Relaxed structures from a DFT study of gaseous PtOBr; name: bromooxoplatinum

They can include metastable forms and fragments. An ion may have rearranged or come apart. Learned potentials proposed many of the starting structures.

The neutral form of PtOBr (1 Br, 1 O and 1 Pt atoms, doublet), relaxed in ωB97X-D3(BJ):
3
pbc="F F F"
Pt 0.048 0.4 0.231
O -1.534 0.366 0.899
Br 1.486 -0.766 -1.13

The cation of PtOBr (1 Br, 1 O and 1 Pt atoms, charge +1, triplet), relaxed in ωB97X-D3(BJ):
3
pbc="F F F"
Pt -0.148 -0.034 0.714
O -1.543 -0.409 -0.182
Br 1.691 0.443 -0.532

The anion of PtOBr (1 Br, 1 O and 1 Pt atoms, charge -1, triplet), relaxed in ωB97X-D3(BJ):
3
pbc="F F F"
Pt 0.117 -0.176 0.026
O 1.093 -1.644 0.25
Br -1.21 1.82 -0.277
